Relaxed structures from a DFT study of interstitial W in GaAl7N8 (Cm)

They can include metastable forms and reference structures, such as a clean host or a free molecule. Learned potentials proposed many of the starting structures, and made any amorphous part.

A periodic cell (Al56Ga8N64W, charge +4, atomic moments summing to 1.7 μB), relaxed in r2SCAN:
129
Lattice="-10.0192 -6.2314 0.0014 10.0192 -6.2314 -0.0014 -0.0004 -6.2314 10.7936" pbc="T T T"
Ga 0.003 -12.458 0.004
Al -0.032 -9.328 0
Al -5.032 -6.28 0.005
N -6.944 -6.219 0.003
Ga -0.039 -6.231 0.008
W 5.566 -6.191 0.023
N 7.829 -6.231 -0.001
N -1.907 -3.161 0.003
Ga -4.838 -3.337 0.089
N 0.586 -10.859 0.913
Al 2.489 -10.919 0.922
Al -7.546 -7.784 0.923
N -4.412 -7.767 0.929
Al -2.521 -7.786 0.918
N 0.563 -7.822 0.945
Al -2.452 -4.728 0.942
N 0.633 -4.665 0.924
Al 2.518 -4.676 0.923
N 0.554 -1.587 0.923
Al -2.42 -10.798 0.976
N 5.687 -7.908 0.987
Al 7.631 -7.884 0.974
N -4.355 -4.831 0.99
N 5.647 -4.554 1.011
Al 2.378 -7.776 1.087
Al 0.019 -14.025 2.741
N -1.874 -10.904 2.728
Al 0.019 -10.903 2.734
N 3.106 -10.896 2.691
Al 5.006 -10.93 2.749
N -6.921 -7.788 2.7
Al -5.017 -7.795 2.709
N -1.923 -7.799 2.707
Al -0.041 -7.792 2.741
N 8.143 -7.798 2.737
N -1.88 -4.674 2.715
Al 0.017 -4.677 2.719
N 3.107 -4.691 2.703
Al -5.038 -10.897 2.782
N 3.118 -7.787 2.75
Al 5.001 -7.811 2.784
Al -2.474 -12.466 3.62
N 0.604 -12.462 3.611
Al 2.498 -12.467 3.599
N -4.419 -9.351 3.598
Al 2.512 -9.357 3.629
N 5.611 -9.366 3.608
Al 7.52 -9.36 3.615
Al -7.502 -9.345 3.606
Al -2.516 -9.349 3.608
N 0.63 -9.342 3.562
N -4.385 -6.245 3.559
Al -2.49 -6.232 3.603
N 0.594 -6.239 3.6
Al 2.483 -6.225 3.627
N 5.643 -6.235 3.554
N 0.636 -3.121 3.572
Ga -0.002 -15.575 5.403
Ga -5.012 -12.465 5.411
N -1.903 -12.466 5.412
Al 0.001 -12.463 5.41
N 3.061 -12.462 5.412
Ga 5.008 -12.441 5.363
Al -5.006 -9.368 5.368
N -1.943 -9.367 5.388
Ga 0.002 -9.355 5.396
N -6.906 -9.342 5.42
N 3.109 -9.345 5.406
Al 5.011 -9.341 5.401
N 8.07 -9.337 5.402
N -1.892 -6.22 5.395
Al 0.008 -6.227 5.397
N 3.06 -6.233 5.402
N -4.343 -7.829 6.195
Al -2.447 -7.795 6.241
Al -2.514 -14.015 6.302
N 0.631 -13.987 6.349
Al 2.503 -14.02 6.279
Al -7.52 -10.915 6.283
N -4.406 -10.862 6.334
Al -2.509 -10.912 6.299
N 0.606 -10.94 6.331
Al 2.489 -10.887 6.281
N 5.627 -10.87 6.301
Al 7.519 -10.896 6.277
N 0.61 -7.756 6.317
Al 2.5 -7.792 6.301
N 5.614 -7.82 6.324
N 0.618 -4.703 6.32
Al -4.85 -7.807 7.89
Al 4.986 -10.848 8.037
N -1.928 -14.01 8.1
Al -0.051 -14.01 8.091
N -6.931 -10.932 8.092
Al -5.033 -10.92 8.092
N -1.944 -10.904 8.104
Al -0.052 -10.889 8.083
N 3.104 -10.865 8.08
N 8.116 -10.88 8.078
N -1.909 -7.811 8.071
Al 0.001 -7.809 8.078
N 3.094 -7.789 8.102
Al 4.997 -7.779 8.091
Al -0.027 -4.673 8.068
N 3.169 -14.013 8.2
N 5.662 -12.476 8.834
Al 2.361 -15.705 8.911
Al 7.604 -12.456 8.878
Al 2.388 -12.317 8.921
Al -2.508 -15.564 8.986
N 0.541 -15.577 8.992
Al -7.533 -12.487 8.994
N -4.444 -12.451 9.01
Al -2.537 -12.464 8.994
N 0.567 -12.452 8.957
Al -2.474 -9.35 8.995
N 0.571 -9.353 8.993
N 5.614 -9.352 8.963
N -4.449 -9.285 9
Al 2.468 -9.322 8.982
N 0.561 -6.232 8.964
Al 3.869 -14.028 9.923
N -1.912 -15.556 10.785
Ga -5.071 -15.502 10.767
N 3.089 -15.49 10.757
N -1.966 -12.483 10.788
N 3.141 -12.537 10.761
Al 0.014 -9.377 10.791
N 3.019 -9.354 10.79

A periodic cell (Al28Ga4N32W, charge +4, atomic moments summing to 1.7 μB), relaxed in r2SCAN:
65
Lattice="-5.0094 -6.2314 -5.3961 5.0094 -6.2314 5.3961 -5.0098 -6.2314 5.3975" pbc="T T T"
Al -4.996 -7.758 -2.7
Al -7.489 -9.348 -1.798
N -4.326 -9.275 -1.844
Al -2.449 -9.313 -1.763
N -4.381 -6.236 -1.805
Al -2.486 -6.223 -1.771
Al -2.512 -3.13 -1.834
N -6.818 -12.452 0.005
Al -4.807 -12.376 0.039
N -6.948 -9.345 -0.009
Ga -5.014 -9.305 -0.03
N -1.884 -9.336 0.042
Al -4.994 -6.238 -0.014
N -1.943 -6.219 0.036
Ga -0.004 -6.218 0.009
Al -0.151 -3.201 0.018
N -2.007 -3.116 -0.018
Ga -0.262 -12.303 0.069
N 0.478 -1.569 0.829
Al -7.503 -10.886 0.907
Al -2.535 -10.853 0.901
N 0.624 -10.877 0.911
Al -2.518 -7.773 0.907
N 0.612 -7.811 0.893
N -4.396 -7.747 0.912
Al -2.524 -4.686 0.912
N 0.651 -4.616 0.868
N -4.394 -10.856 0.954
N -1.829 -10.992 2.632
Al 0.075 -7.865 2.647
Al -5.149 -7.788 2.578
N -1.781 -4.554 2.627
Al 0.122 -4.51 2.616
N -1.907 -14.025 2.681
Al 0.061 -10.952 2.683
N -6.89 -10.905 2.702
Al -5.007 -10.898 2.715
N -6.771 -13.998 2.841
N -1.896 -7.804 2.779
Al -4.876 -14.012 2.891
Al -2.37 -9.526 3.485
N 0.616 -9.379 3.535
Al 2.442 -6.214 3.52
Al -1.637 -6.089 3.515
N -4.367 -15.624 3.629
Al -2.45 -12.479 3.599
N -4.328 -12.401 3.592
N -4.391 -9.269 3.621
N -4.502 -6.292 3.604
N 0.436 -6.193 3.551
W -3.379 -7.603 4.617
Ga 0.101 -9.439 5.346
N -1.942 -9.269 5.343
Al -4.994 -15.575 5.408
N -1.88 -12.435 5.388
N 2.848 -6.23 5.365
Al -2.516 -14.003 6.245
N 0.603 -10.958 6.346
Al -2.486 -10.888 6.282
Al 2.446 -7.818 6.324
N 0.451 -7.77 6.363
Al -1.605 -7.781 6.462
N -1.993 -14.014 8.068
N -1.916 -10.885 8.096
Al -0.002 -10.9 8.115

A periodic cell (Al28Ga4N32W, charge +2, atomic moments summing to 1.7 μB), relaxed in r2SCAN:
65
Lattice="-5.0094 -6.2314 -5.3961 5.0094 -6.2314 5.3961 -5.0098 -6.2314 5.3975" pbc="T T T"
Al -4.955 -7.778 -2.63
N -4.374 -9.365 -1.831
Al -2.489 -9.297 -1.799
N -4.411 -6.195 -1.79
Al -2.514 -6.217 -1.803
Al -7.514 -9.368 -1.737
Ga -0.01 -12.465 0.007
N -6.975 -9.358 0.049
Ga -5.032 -9.361 -0.006
N -1.903 -9.361 -0.008
Al 0 -9.36 0
N -1.963 -6.22 -0.011
Ga -0.022 -6.237 -0.016
N -1.838 -3.105 0.089
Al 0.088 -3.107 0.105
Al -2.539 -7.792 0.845
N -4.374 -10.961 0.86
Al -7.529 -10.922 0.913
Al -2.507 -10.921 0.867
N 0.59 -10.885 0.933
N -4.412 -7.761 0.875
N 0.586 -7.824 0.903
Al -2.509 -4.681 0.916
N 0.597 -4.67 0.937
N 0.6 -1.555 0.964
N -6.8 -11.011 2.64
Al -4.9 -11.045 2.619
Al -0.182 -7.782 2.583
Al -4.934 -7.696 2.641
N -6.907 -13.996 2.704
Al -5.014 -14.046 2.726
N -1.972 -10.923 2.68
Al -0.045 -10.905 2.699
N -2.046 -7.769 2.663
N -1.907 -4.665 2.716
Al -0.017 -4.668 2.703
N -1.828 -14.026 2.866
Al 2.612 -6.02 3.45
Al -6.657 -9.46 3.535
N 0.604 -6.248 3.536
N -4.394 -15.573 3.617
N -4.35 -12.515 3.571
N -4.601 -9.363 3.58
Al -2.547 -9.35 3.558
N 0.303 -9.316 3.564
N -4.408 -6.192 3.574
Al -2.521 -6.206 3.601
Al -2.479 -12.458 3.656
W 1.69 -8.008 4.383
Al -0.007 -12.457 5.391
N -1.91 -12.443 5.435
N -2.103 -9.331 5.386
N 3.006 -6.312 5.353
N -1.916 -6.241 5.384
Al -0.034 -6.231 5.389
Ga -0.189 -9.453 5.454
Al -2.532 -14.015 6.301
Al -2.545 -10.904 6.291
N 0.612 -10.946 6.32
Al -2.523 -7.755 6.324
N 0.628 -7.805 6.343
Al 2.622 -7.816 6.569
N -1.841 -10.77 8.031
N -1.848 -13.941 8.074
Al 0.047 -10.858 8.096

A periodic cell (Al56Ga8N64W), relaxed in r2SCAN:
129
Lattice="-10.0192 -6.2314 0.0014 10.0192 -6.2314 -0.0014 -0.0004 -6.2314 10.7936" pbc="T T T"
Al 0.003 -9.373 0.023
N -6.834 -6.231 0.006
Al -4.804 -6.231 0.017
N 3.073 -6.232 0.003
Al 5.01 -6.231 0.007
Al 0.003 -3.089 0.021
Al -2.503 -10.919 0.911
N 0.641 -10.898 0.928
Al 2.554 -10.93 0.904
Al -2.599 -7.862 0.871
Al -7.465 -7.765 0.905
Al 2.526 -7.816 0.936
Al 7.517 -7.776 0.909
N 5.619 -7.74 0.932
N 5.619 -4.723 0.932
Al -2.601 -4.6 0.872
Al 2.526 -4.647 0.935
N 0.642 -1.564 0.928
N 0.674 -7.964 1.025
N -4.463 -7.844 0.976
N -4.465 -4.618 0.976
N 0.675 -4.497 1.022
W -0.814 -6.223 1.586
Al 0.026 -13.985 2.701
Al -4.992 -10.911 2.717
N -1.883 -10.913 2.705
Al 0.025 -10.942 2.701
N 3.12 -10.919 2.719
Al 5.002 -10.89 2.727
N -1.866 -7.858 2.743
N -6.899 -7.777 2.72
Al -5.016 -7.804 2.729
N 3.131 -7.793 2.728
Al 5.028 -7.783 2.716
N 8.137 -7.782 2.703
N 3.13 -4.671 2.727
N -1.868 -4.604 2.743
Al 0.1 -8.014 2.814
Al 0.097 -4.452 2.811
N 0.571 -6.232 3.545
Al -2.472 -12.463 3.608
N 0.607 -12.463 3.614
Al 2.505 -12.463 3.606
N -4.41 -9.361 3.623
Al -2.511 -9.373 3.607
Al 2.578 -9.375 3.627
Al -7.441 -9.32 3.628
N 5.608 -9.334 3.621
Al 7.507 -9.321 3.606
N -4.388 -6.231 3.561
Al -2.522 -6.231 3.614
Al 2.506 -6.232 3.587
N 5.653 -6.231 3.574
N 0.699 -9.472 3.656
N 0.699 -2.994 3.654
Ga -0.002 -15.558 5.436
Ga -5.013 -12.462 5.404
N -1.886 -12.463 5.409
Al 0.024 -12.463 5.402
N 3.07 -12.463 5.408
N -6.882 -9.351 5.422
Al -4.984 -9.351 5.417
N -1.948 -9.358 5.407
Ga -0.002 -9.367 5.437
N 3.137 -9.344 5.421
Al 5.035 -9.343 5.415
N 8.071 -9.337 5.405
Ga -4.999 -6.231 5.407
N -1.898 -6.231 5.399
Al -0.003 -6.231 5.385
N 3.043 -6.231 5.392
Al -2.498 -14.01 6.311
N 0.642 -13.989 6.312
Al 2.533 -14.029 6.308
Al -7.509 -10.902 6.309
N -4.386 -10.876 6.325
Al -2.498 -10.915 6.312
N 0.642 -10.937 6.312
Al 2.534 -10.897 6.308
N 5.65 -10.874 6.319
Al 7.536 -10.906 6.303
N -4.37 -7.819 6.32
Al -2.483 -7.788 6.304
N 0.614 -7.753 6.313
Al 2.51 -7.792 6.307
N 5.633 -7.818 6.323
N 0.614 -4.709 6.312
N -1.873 -14.009 8.099
Al 0.016 -14.045 8.054
N 3.168 -14.049 8.088
Al -9.999 -10.914 8.106
N -6.92 -10.893 8.096
Al -5.027 -10.899 8.093
N -1.873 -10.917 8.1
Al 0.016 -10.88 8.054
N 3.168 -10.877 8.088
Al 5.054 -10.886 8.095
N 8.136 -10.912 8.095
Al -4.965 -7.808 8.096
N -1.884 -7.782 8.097
Al 0.02 -7.78 8.104
N 3.099 -7.801 8.095
Al 4.992 -7.795 8.091
N 0.79 -12.462 8.713
N -4.474 -12.463 8.923
Al 2.657 -12.462 8.932
Al -2.471 -15.576 8.994
N 0.595 -15.57 8.999
Al 2.503 -15.576 8.994
Al -7.454 -12.463 9.02
Al -2.577 -12.463 8.956
N 5.601 -12.463 8.997
Al 7.515 -12.463 8.994
N -4.364 -9.359 8.96
N 0.596 -9.355 8.998
Al -2.471 -9.349 8.994
Al 2.503 -9.349 8.994
N 5.655 -9.335 8.959
N 0.65 -6.231 8.96
Ga 0.284 -12.463 10.441
N -1.906 -15.615 10.79
N 3.053 -15.577 10.786
Ga 4.988 -15.552 10.786
Ga -10.006 -12.463 10.793
N -2.533 -12.462 10.769
N 8.071 -12.463 10.789
Ga 4.989 -9.373 10.786
N -1.906 -9.312 10.791
N 3.053 -9.348 10.786

A periodic cell (Al28Ga4N32W), relaxed in r2SCAN:
65
Lattice="-5.0094 -6.2314 -5.3961 5.0094 -6.2314 5.3961 -5.0098 -6.2314 5.3975" pbc="T T T"
Al -4.921 -7.558 -2.55
N -4.441 -9.348 -1.837
Al -2.529 -9.348 -1.781
Al -2.47 -6.172 -1.782
N -4.348 -6.081 -1.722
N -1.839 -3.113 -0.223
N -1.986 -12.478 0.02
Ga -0.056 -12.467 0.007
N -7.018 -9.348 -0.015
Ga -5.078 -9.348 -0.003
N -1.941 -9.348 0.009
Al -0.034 -9.348 0.011
N -1.985 -6.216 0.021
Ga -0.056 -6.229 0.006
N -4.422 -10.955 0.876
Al -7.543 -10.923 0.866
Al -2.528 -10.913 0.901
N 0.585 -10.876 0.913
Al -2.528 -7.782 0.901
N 0.585 -7.82 0.912
N -4.422 -7.741 0.877
Al -2.57 -4.647 0.93
N 0.565 -4.642 0.926
N 0.563 -1.593 0.927
W -0.925 -3.122 1.792
N -6.911 -10.906 2.636
Al -5.028 -10.919 2.637
Al -5.029 -7.777 2.637
N -6.957 -14.011 2.732
Al -5.044 -14.02 2.726
N -1.903 -10.888 2.688
Al -0.018 -10.871 2.688
N -1.903 -7.807 2.688
Al -0.018 -7.825 2.688
N -1.839 -13.85 2.829
Al 0.088 -4.906 2.844
N -1.839 -4.847 2.83
N -4.346 -9.348 3.422
N 0.598 -9.348 3.55
Al 2.497 -9.348 3.508
N -4.476 -15.58 3.614
Al -2.586 -15.579 3.569
N -4.431 -12.442 3.561
Al -2.53 -12.399 3.626
Al -2.473 -9.348 3.552
N -4.432 -6.254 3.561
Al -2.531 -6.297 3.626
Al 2.538 -6.292 3.614
N 0.661 -6.382 3.674
Al -4.919 -9.347 5.123
N -1.939 -12.416 5.421
Al -0.032 -12.422 5.425
N -2.003 -9.348 5.393
Ga -0.025 -9.348 5.394
N -1.94 -6.28 5.422
Al -0.032 -6.274 5.425
Al -2.533 -14.004 6.261
Al -2.538 -10.894 6.33
Al -2.539 -7.802 6.33
Al 2.439 -7.818 6.323
N 0.563 -10.92 6.35
N 0.562 -7.776 6.35
N -1.902 -14.021 8.032
N -1.948 -10.916 8.128
Al -0.036 -10.908 8.122

A periodic cell (Al56Ga8N64W, charge -2), relaxed in r2SCAN:
129
Lattice="-10.0192 -6.2314 0.0014 10.0192 -6.2314 -0.0014 -0.0004 -6.2314 10.7936" pbc="T T T"
N -1.898 -9.347 0.023
Al 0.02 -9.347 0.033
N -1.953 -6.243 0.011
N 8.066 -6.22 0.01
Al 0.019 -3.115 0.01
N 3.068 -3.115 0.009
Al -2.517 -10.906 0.908
N 0.626 -10.94 0.857
Al 2.508 -10.923 0.876
Al -7.516 -7.786 0.911
N -4.403 -7.751 0.917
Al -2.517 -7.789 0.908
N 0.626 -7.753 0.858
Al 2.508 -7.77 0.876
N 5.666 -7.751 0.877
Al 7.545 -7.79 0.885
N -4.354 -4.711 0.878
Al -2.474 -4.673 0.886
Al 2.504 -4.676 0.91
N 5.616 -4.711 0.915
N 0.608 -4.633 0.926
N 0.608 -1.597 0.926
Al -0.049 -11.028 2.627
N 3.255 -10.953 2.602
Al -0.049 -7.667 2.628
N 3.255 -7.74 2.602
N -1.937 -10.934 2.682
N -6.922 -7.76 2.701
Al -5.029 -7.787 2.693
N -1.937 -7.761 2.683
N 8.113 -7.802 2.699
Al 5.112 -7.737 2.651
Al -4.908 -4.726 2.652
N -1.906 -4.661 2.7
N 3.098 -4.703 2.7
Al 4.991 -4.677 2.691
Al 0.006 -4.637 2.693
Al 0.007 -1.594 2.693
N 0.43 -9.348 2.988
N -4.457 -9.347 3.53
Al 3.018 -9.346 3.523
Al -2.469 -12.458 3.615
N 0.578 -12.531 3.561
Al 2.48 -12.389 3.587
Al -7.467 -9.347 3.601
Al -2.518 -9.347 3.561
N 5.59 -9.347 3.583
Al 7.516 -9.347 3.592
Al 2.48 -6.305 3.588
N -4.348 -6.247 3.564
Al -2.47 -6.236 3.615
N 0.578 -6.163 3.561
N 5.671 -6.216 3.563
N 0.641 -3.116 3.557
W 0.998 -9.346 4.69
N 3.094 -12.486 5.36
N -1.885 -12.439 5.418
Al 0.055 -12.411 5.386
Ga 5.005 -12.441 5.381
Ga -9.997 -9.347 5.394
N -6.872 -9.347 5.392
Al -4.876 -9.347 5.393
N -2.486 -9.347 5.403
Al 5.12 -9.347 5.447
N 8.07 -9.347 5.389
N -1.885 -6.255 5.417
Al 0.055 -6.284 5.386
Ga 5.005 -6.252 5.381
N 3.094 -6.209 5.361
N 3.268 -9.347 5.478
Al -2.447 -14.007 6.314
N 0.62 -13.994 6.302
Al 2.53 -14.03 6.28
Al -7.489 -10.895 6.281
Al 2.584 -10.944 6.287
N 5.688 -10.885 6.333
Al 7.572 -10.919 6.313
Ga -0.701 -9.347 6.278
Al 2.584 -7.751 6.287
N 5.688 -7.809 6.332
N 0.62 -4.7 6.302
N 0.77 -11.06 6.4
Al -2.64 -10.97 6.366
N -4.496 -10.933 6.365
N -4.497 -7.761 6.364
Al -2.641 -7.724 6.364
N 0.77 -7.634 6.402
Al -4.983 -14.031 8.106
N -1.88 -14.023 8.11
Al 0.026 -13.998 8.091
N 3.072 -14.014 8.105
Al 4.964 -14.001 8.127
N -6.948 -10.912 8.107
Al -5.055 -10.925 8.129
N 3.163 -10.894 8.103
Al 5.035 -10.895 8.105
N 8.14 -10.904 8.109
Al -0.042 -10.822 8.081
Al -0.042 -7.872 8.082
N 3.163 -7.8 8.103
Al 0.026 -4.697 8.091
N -2.006 -10.966 8.167
N -2.006 -7.729 8.166
N 0.604 -12.421 8.934
N 0.604 -6.273 8.935
Al -2.451 -15.579 9.006
N 0.579 -15.579 8.997
Al 2.473 -15.578 8.983
Al -7.525 -12.497 8.973
N -4.436 -12.483 9.012
Al -2.54 -12.501 9.027
Al 2.494 -12.429 8.971
N 5.584 -12.443 9.01
Al 7.479 -12.426 9.025
N -4.431 -9.347 8.955
Al -2.529 -9.347 8.994
Al 2.521 -9.347 8.987
N 5.674 -9.347 8.964
N 0.651 -9.347 9.079
Ga -0.001 -12.431 10.746
Ga -0.001 -6.262 10.745
N 3.047 -15.578 10.781
Ga 4.998 -15.578 10.791
N -6.918 -12.477 10.774
Al -5.022 -12.474 10.788
Al 4.997 -12.451 10.787
N 3.101 -12.448 10.773
N -1.891 -9.347 10.79
Ga 5.007 -9.347 10.792

A periodic cell (Al28Ga4N32W, charge -2), relaxed in r2SCAN:
65
Lattice="-5.0094 -6.2314 -5.3961 5.0094 -6.2314 5.3961 -5.0098 -6.2314 5.3975" pbc="T T T"
Al -5.039 -7.786 -2.746
N -4.285 -9.329 -1.984
N -4.453 -6.241 -1.875
Al -2.591 -6.145 -1.919
Al -2.424 -9.257 -1.815
N -6.581 -9.498 -0.267
Ga -0.255 -6.243 -0.206
Ga -4.729 -9.422 -0.132
N -2.21 -6.135 -0.1
N -1.987 -3.058 -0.05
N -1.921 -9.278 0.03
Al -4.871 -6.168 -0.04
Al -0.087 -3.142 -0.002
N -7.001 -12.384 0.077
Al -5.096 -12.394 0.064
Al 0.044 -9.231 0.105
N 0.432 -10.956 0.924
N -4.329 -10.928 0.941
Al -2.459 -10.882 0.92
Al -7.668 -10.62 0.876
N -4.447 -7.758 0.919
N 0.524 -4.655 0.89
Al -2.556 -4.593 0.87
N 0.56 -1.62 0.882
Al -2.397 -7.706 0.966
W 1.059 -7.021 1.549
N -1.931 -13.988 2.641
Al -5.084 -10.835 2.642
N -1.96 -4.657 2.648
Al -5.015 -13.978 2.702
N -6.906 -13.934 2.687
N -1.963 -10.885 2.736
Al -0.084 -10.911 2.707
N -6.975 -10.81 2.654
Al -0.075 -4.67 2.673
Al -4.922 -7.735 2.769
N -2.179 -7.805 2.874
Al -0.344 -7.899 3.084
N -4.431 -12.375 3.433
Al -2.485 -15.542 3.55
Al 2.393 -9.231 3.491
Al 2.465 -6.11 3.53
N -4.386 -15.5 3.641
Al -2.53 -12.46 3.616
N -4.502 -9.354 3.621
N -4.404 -6.161 3.606
Al -2.644 -9.417 3.696
N 0.494 -9.446 3.724
N 0.474 -6.169 3.69
Al -2.546 -6.144 3.682
N -1.745 -12.455 5.327
Ga 4.916 -6.261 5.397
N 2.977 -6.206 5.358
N -2.05 -9.388 5.48
Ga -0.113 -9.386 5.524
Al -1.77 -14.185 6.176
Al 2.433 -7.754 6.25
Al -2.561 -7.759 6.302
N 0.544 -7.735 6.313
N -3.438 -15.009 6.418
Al -2.551 -11.036 6.412
N 0.597 -10.917 6.403
N -1.79 -13.924 8.125
N -1.813 -10.779 8.166
Al 0.027 -10.836 8.173

A periodic cell (Al28Ga4N32W, charge +6), relaxed in r2SCAN:
65
Lattice="-5.0094 -6.2314 -5.3961 5.0094 -6.2314 5.3961 -5.0098 -6.2314 5.3975" pbc="T T T"
Al -5.016 -7.756 -2.588
N -4.37 -9.335 -1.783
Al -2.481 -3.099 -1.786
Al -2.488 -9.31 -1.734
N -4.401 -6.204 -1.737
Al -2.512 -6.205 -1.728
N -2.24 -12.42 0.039
N -6.945 -9.357 0.027
N -1.842 -9.277 0.047
Ga -5.037 -9.23 -0.001
Al -4.988 -6.255 0.049
N -1.907 -6.216 0.049
N -1.919 -3.128 0.013
Al -0.013 -3.12 0.031
Ga -9.874 -12.436 0.051
W -4.214 -12.358 0.089
N 0.685 -7.789 0.826
Al -7.482 -10.895 0.939
Al -2.473 -7.742 0.934
Al -2.449 -4.69 0.938
N 0.638 -4.611 0.944
N -4.354 -10.793 1.03
N 0.596 -10.848 0.958
Al -2.279 -10.727 1.025
N -4.352 -7.751 0.988
N 0.5 -1.577 0.987
Al 0.131 -7.833 2.504
N -6.938 -10.896 2.729
Al -5.022 -7.799 2.722
N -1.889 -4.624 2.723
Al -0.023 -4.57 2.689
N -6.922 -13.991 2.778
Al -5.054 -13.994 2.817
N -1.895 -14.001 2.776
Al -5.073 -10.885 2.824
N -1.859 -10.889 2.775
Al 0.036 -10.904 2.764
N -1.826 -7.752 2.848
N -4.371 -12.432 3.549
Al 2.686 -6.208 3.465
N -4.403 -15.559 3.588
Al -2.513 -15.555 3.634
Al -2.618 -9.428 3.588
N -4.45 -9.328 3.646
N 0.583 -9.26 3.624
N -4.492 -6.21 3.595
N 0.569 -6.248 3.612
Al -2.628 -6.079 3.552
Al -2.484 -12.45 3.651
Al -1.099 -7.725 4.588
Al -4.95 -15.551 5.371
Ga -4.987 -12.418 5.389
N -1.871 -12.415 5.435
N -1.892 -9.219 5.403
N -1.935 -6.296 5.392
Ga 0.135 -9.593 5.456
Al -2.454 -13.998 6.273
Al -2.496 -10.882 6.322
N 0.566 -7.775 6.312
N 0.675 -11.018 6.415
Al 2.705 -7.898 6.412
Al -2.649 -7.77 6.508
N -1.91 -14.026 8.093
Al -0.017 -10.855 8.136
N -1.901 -10.839 8.11

A periodic cell (Al28Ga4N32W, charge +6), relaxed in r2SCAN:
65
Lattice="-5.0094 -6.2314 -5.3961 5.0094 -6.2314 5.3961 -5.0098 -6.2314 5.3975" pbc="T T T"
Al -5.196 -7.672 -2.664
N -4.5 -9.421 -1.94
N -4.394 -6.269 -1.841
Al -2.516 -6.238 -1.82
Al -1.619 -9.315 -1.609
Al -0.2 -3.095 -0.168
N -6.866 -12.364 -0.059
Al -4.891 -6.42 -0.08
Al -4.964 -12.401 -0.007
Ga -0.036 -12.419 0.002
N -6.998 -9.344 -0.011
N -2.003 -6.254 0.007
Ga -0.06 -6.302 -0.015
N -2.028 -3.121 -0.01
Ga -5.047 -9.38 0.067
N -1.787 -9.364 0.157
Al 0.111 -9.356 0.211
Al -2.604 -4.696 0.844
Al -7.496 -10.896 0.927
N -4.373 -10.925 0.925
N -4.358 -7.838 0.93
Al -2.49 -10.904 0.96
N 0.649 -10.946 0.973
Al -2.486 -7.83 0.965
N 0.64 -7.762 0.971
N 0.467 -4.597 1.016
N 0.701 -1.744 0.995
W 1.487 -3.348 1.887
N -6.92 -14.088 2.67
N -2.016 -14.031 2.682
Al -4.936 -13.937 2.68
N -6.902 -10.928 2.703
Al -5.019 -10.906 2.695
Al -0.019 -10.923 2.729
Al -5.038 -7.82 2.683
Al -0.022 -7.801 2.723
N -2.168 -4.679 2.689
N -1.905 -10.916 2.757
N -1.912 -7.81 2.764
Al -0.35 -4.875 2.822
N 0.603 -9.359 3.536
Al 2.486 -9.352 3.531
Al -2.601 -15.547 3.631
N -4.41 -12.438 3.602
Al -2.529 -12.442 3.623
N -4.443 -9.357 3.593
Al -2.554 -9.373 3.607
N -4.437 -6.296 3.602
Al -2.575 -6.303 3.618
Al 2.457 -6.251 3.591
N 0.565 -6.237 3.602
N -4.599 -15.563 3.657
N -1.791 -12.58 5.335
Ga 0.086 -9.258 5.324
N 3.052 -6.232 5.396
N -2.011 -9.362 5.512
Al -1.568 -11.039 6.186
Al -2.222 -7.624 6.224
Al -2.489 -14.002 6.315
N 0.415 -10.976 6.274
Al 2.446 -7.772 6.276
N 0.554 -7.725 6.304
N -1.949 -10.808 8.041
N -1.907 -14 8.097
Al 0.217 -10.963 8.142

A periodic cell (Al28Ga4N32W, charge +6), relaxed in r2SCAN:
65
Lattice="-5.0094 -6.2314 -5.3961 5.0094 -6.2314 5.3961 -5.0098 -6.2314 5.3975" pbc="T T T"
Al -5.083 -7.835 -2.636
Al -7.485 -9.435 -1.76
N -4.387 -9.362 -1.81
Al -2.511 -9.4 -1.776
N -4.556 -6.251 -1.753
Al -2.729 -6.282 -1.596
N -6.993 -9.364 0.027
Ga -5.056 -9.348 0.022
N -1.954 -9.306 -0.004
Al -0.084 -9.299 0.012
N -1.982 -6.246 0.044
Ga -0.051 -6.231 0.033
N -1.936 -3.166 -0.001
Al -0.046 -3.166 0.008
N -7.024 -12.423 0.163
Al -7.873 -10.729 0.826
Al -2.272 -10.869 0.885
N 0.597 -7.83 0.896
N 0.604 -4.654 0.901
N -4.472 -11.053 1.006
N 0.325 -10.893 0.966
N -4.411 -7.804 0.953
Al -2.535 -7.786 0.963
Al -2.518 -4.696 0.952
N 0.476 -1.607 0.968
W -6.025 -12.284 1.74
N -7.028 -11.001 2.632
N -1.972 -14.083 2.747
N -6.833 -13.884 2.662
Al -5.002 -7.823 2.72
Al 0.02 -7.785 2.681
N -1.86 -7.747 2.732
N -1.875 -4.7 2.735
Al 0.013 -4.691 2.684
Al -4.706 -14.208 2.811
N -2.103 -10.887 2.77
Al -0.106 -10.904 2.8
Al -4.091 -10.788 2.834
Al 2.598 -6.249 3.415
N -4.447 -12.48 3.491
N 0.7 -6.24 3.479
N 0.585 -9.36 3.582
Al 2.477 -9.323 3.633
N -4.403 -6.26 3.605
Al -2.503 -6.224 3.575
N -4.377 -15.704 3.692
Al -2.432 -12.565 3.689
N -4.32 -9.256 3.692
Al -2.414 -9.185 3.708
Al 0.884 -6.279 5.243
N -1.931 -12.48 5.449
Ga -0.007 -9.371 5.44
N 2.869 -6.27 5.367
Ga 4.928 -6.292 5.373
Al -0.044 -12.482 5.495
N -1.932 -9.343 5.464
Al -2.528 -14.03 6.313
Al -2.524 -10.922 6.308
Al -2.707 -7.946 6.311
N 0.612 -10.941 6.351
Al 2.579 -7.897 6.353
N 0.585 -7.713 6.381
N -1.877 -14.093 8.084
N -1.868 -10.873 8.083
Al 0.011 -10.948 8.114
